Relaxed point defects in BeIn2O4 (Pnma)

Each is one defect in a periodic cell, named by the atoms that it adds and removes. Nearby atoms may have rearranged, and its site needn't be the most stable one. Unless it was free, the lattice is the bulk crystal's, which may come from another functional.

In in place of one Be atom (Be11In25O48, charge +1), loosely relaxed in r2SCAN:
84
Lattice="0 -9.9313 0 -9.9338 0 0 0 0 -10.0379" pbc="T T T"
O -7.562 -6.008 -9.959
O -7.536 -2.516 -9.895
O -7.388 -9.118 -9.522
In -6.188 -4.16 -9.343
In -6.147 -0.892 -9.224
In -6.008 -7.495 -9.014
O 0 -7.635 -8.928
Be -1.568 -7.522 -8.924
O -4.81 -5.751 -8.878
O -4.816 -2.536 -8.88
O -4.719 -9.191 -8.847
Be -1.659 -4.184 -8.832
O -0.136 -4.221 -8.784
Be -1.633 -0.853 -8.806
O -0.112 -0.823 -8.699
In -8.9 -5.848 -8.159
In -8.924 -2.546 -8.179
In -8.803 -9.227 -7.88
O -2.382 -7.452 -7.582
O -7.465 -4.22 -7.628
O -7.534 -7.398 -7.45
O -2.475 -4.135 -7.51
O -7.455 -0.997 -7.462
O -2.471 -0.864 -7.487
In -3.888 -9.139 -6.899
In -3.886 -5.771 -6.935
In -3.926 -2.494 -6.908
O -5.143 -7.448 -6.577
O -5.115 -4.149 -6.374
O -5.105 -0.84 -6.351
Be -6.628 -4.142 -6.306
Be -6.637 -7.41 -6.185
O -9.83 -5.795 -6.232
O -9.811 -2.51 -6.201
Be -6.61 -0.862 -6.154
O -9.81 -9.123 -6.066
In -1.221 -7.454 -5.779
In -1.217 -4.142 -5.74
In -1.224 -0.86 -5.728
O -2.594 -9.098 -5.18
O -2.588 -5.806 -5.197
O -2.584 -2.511 -5.156
O -7.354 -4.072 -4.938
O -7.329 -7.391 -4.822
O -7.367 -0.744 -4.799
In -8.673 -5.762 -4.357
In -8.696 -2.464 -4.308
In -8.765 -9.084 -4.097
Be -3.409 -9.142 -3.854
O -0.144 -7.375 -3.928
O -0.103 -4.157 -3.85
O -0.148 -0.879 -3.861
O -4.907 -9.052 -3.787
Be -3.335 -5.744 -3.848
Be -3.304 -2.481 -3.783
O -4.832 -5.739 -3.725
O -4.808 -2.387 -3.65
In -5.98 -4.049 -3.183
In -5.973 -7.373 -3.079
In -6.032 -0.743 -3.056
O -7.412 -5.609 -2.58
O -2.613 -9.205 -2.536
O -2.501 -5.744 -2.53
O -2.458 -2.568 -2.476
O -7.429 -2.42 -2.548
O -7.418 -8.864 -2.448
In -1.294 -7.473 -2.142
In -0.993 -4.208 -1.88
In -1.094 -0.942 -1.92
O -0.087 -9.103 -1.682
O -9.724 -6.015 -1.405
Be -8.231 -5.652 -1.301
O -9.773 -2.548 -1.319
O -5.107 -4.148 -1.178
Be -8.256 -2.456 -1.235
O -5.092 -7.454 -1.08
O -5.112 -0.844 -1.119
In -8.578 -8.086 -0.752
In -3.752 -9.136 -0.721
In -3.764 -5.799 -0.746
In -3.748 -2.51 -0.742
O -2.368 -7.458 -0.215
O -2.374 -4.196 -0.171
O -2.372 -0.876 -0.141

In in place of one Be atom (Be11In25O48, charge -1), loosely relaxed in r2SCAN:
84
Lattice="0 -9.9313 0 -9.9338 0 0 0 0 -10.0379" pbc="T T T"
O -7.54 -5.719 -9.868
O -7.537 -2.47 -9.902
O -7.401 -9.184 -9.575
In -6.212 -4.132 -9.325
In -6.11 -7.451 -9.162
In -6.13 -0.877 -9.243
O -4.749 -9.127 -8.859
O -4.826 -5.766 -8.872
O -4.823 -2.53 -8.87
Be -1.668 -7.452 -8.811
Be -1.685 -4.146 -8.813
Be -1.687 -0.854 -8.807
O -0.154 -7.477 -8.664
O -0.176 -4.145 -8.701
O -0.183 -0.845 -8.635
In -8.912 -5.789 -8.156
In -8.906 -2.5 -8.157
In -8.899 -9.145 -8.078
O -7.487 -4.127 -7.56
O -7.52 -7.377 -7.514
O -2.507 -7.448 -7.49
O -2.516 -4.154 -7.498
O -7.491 -0.942 -7.525
O -2.527 -0.859 -7.49
In -3.934 -9.123 -6.882
In -3.932 -5.793 -6.905
In -3.934 -2.512 -6.898
O -5.155 -7.452 -6.463
O -5.126 -0.86 -6.383
O -5.133 -4.154 -6.348
Be -6.651 -4.137 -6.256
Be -6.635 -0.917 -6.255
O -9.809 -9.119 -6.172
Be -6.658 -7.401 -6.236
O -9.808 -5.798 -6.173
O -9.813 -2.506 -6.179
In -1.212 -7.449 -5.766
In -1.209 -4.151 -5.765
In -1.212 -0.861 -5.777
O -2.552 -9.12 -5.19
O -2.58 -5.8 -5.171
O -2.565 -2.507 -5.173
O -7.346 -7.408 -4.864
O -7.368 -4.136 -4.891
O -7.354 -0.915 -4.907
In -8.668 -9.14 -4.358
In -8.714 -5.79 -4.261
In -8.711 -2.495 -4.27
O -0.119 -7.477 -3.876
O -0.142 -4.143 -3.864
O -0.13 -0.824 -3.884
O -4.812 -9.105 -3.814
Be -3.31 -9.107 -3.836
Be -3.305 -5.795 -3.807
Be -3.266 -2.512 -3.801
O -4.811 -5.808 -3.713
O -4.771 -2.517 -3.703
In -5.995 -4.137 -3.153
In -5.94 -0.865 -3.178
In -5.965 -7.466 -3.136
O -7.322 -9.24 -2.743
O -7.404 -5.676 -2.555
O -7.392 -2.485 -2.552
O -2.533 -9.101 -2.512
O -2.476 -5.772 -2.495
O -2.441 -2.506 -2.489
In -1.125 -7.416 -1.949
In -1.007 -4.118 -1.868
In -1.066 -0.861 -1.931
O -9.79 -5.77 -1.365
O -9.745 -2.462 -1.373
O -0.186 -9.12 -1.178
In -8.276 -8.266 -1.164
Be -8.25 -5.779 -1.234
O -5.076 -4.137 -1.178
Be -8.231 -2.451 -1.246
O -5.076 -0.837 -1.163
O -5.094 -7.464 -1.137
In -3.724 -9.114 -0.72
In -3.759 -5.79 -0.737
In -3.746 -2.496 -0.741
O -2.404 -7.406 -0.135
O -2.394 -4.139 -0.15
O -2.405 -0.878 -0.137
